Relaxed crystal structures

SrLa2BeO5 (Pna21), relaxed in HSE06:
{"group": "Pna2_1", "cell": {"a": 9.7, "b": 6.662, "c": 7.349}, "sites": [["Sr", "4a", 0.175, 0.0814, 0], ["La", "4a", 0.0233, 0.5951, 0.2347], ["La", "4a", 0.1712, 0.0719, 0.4517], ["Be", "4a", 0.1019, 0.808, 0.732], ["O", "4a", 0.0124, 0.0178, 0.7306], ["O", "4a", 0.0687, 0.696, 0.5417], ["O", "4a", 0.0689, 0.6888, 0.9202], ["O", "4a", 0.2241, 0.3389, 0.739], ["O", "4a", 0.2283, 0.3632, 0.2318]]}

NaSrLaBr6 (P3), relaxed in HSE06:
{"group": "P3", "cell": {"a": 8.079, "c": 4.696}, "sites": [["Na", "1a", 0, 0, 0], ["Sr", "1b", "1/3", "2/3", 0.2474], ["La", "1c", "2/3", "1/3", 0.7507], ["Br", "3d", 0.074, 0.6956, 0.7489], ["Br", "3d", 0.3912, 0.0919, 0.2482]]}

SrLa4ON4 (I4/m), relaxed in HSE06:
{"group": "I4/m", "cell": {"a": 8.354, "c": 5.247}, "sites": [["Sr", "2a", 0, 0, 0], ["La", "8h", 0.1961, 0.3998, 0], ["O", "2b", 0, 0, 0.5], ["N", "8h", 0.1036, 0.6841, 0]]}

SrLa4ON4 (I4), relaxed in HSE06:
{"group": "I4", "cell": {"a": 8.287, "c": 5.347}, "sites": [["Sr", "2a", 0, 0, 0], ["La", "8c", 0.1959, 0.3984, -0.0058], ["O", "2a", 0, 0, 0.5165], ["N", "8c", 0.1033, 0.6861, 0.0309]]}

LiSrLaF6 (P3), relaxed in HSE06:
{"group": "P3", "cell": {"a": 5.977, "c": 3.905}, "sites": [["Li", "1a", 0, 0, 0], ["Sr", "1b", "1/3", "2/3", 0.3021], ["La", "1c", "2/3", "1/3", 0.7823], ["F", "3d", 0.0793, 0.7216, 0.804], ["F", "3d", 0.3844, 0.0969, 0.2803]]}

LiSrLaF6 (P-6), relaxed in HSE06:
{"group": "P-6", "cell": {"a": 6.103, "c": 3.86}, "sites": [["Li", "1a", 0, 0, 0], ["Sr", "1d", "1/3", "2/3", 0.5], ["La", "1e", "2/3", "1/3", 0], ["F", "3j", 0.075, 0.7253, 0], ["F", "3k", 0.4021, 0.0917, 0.5]]}
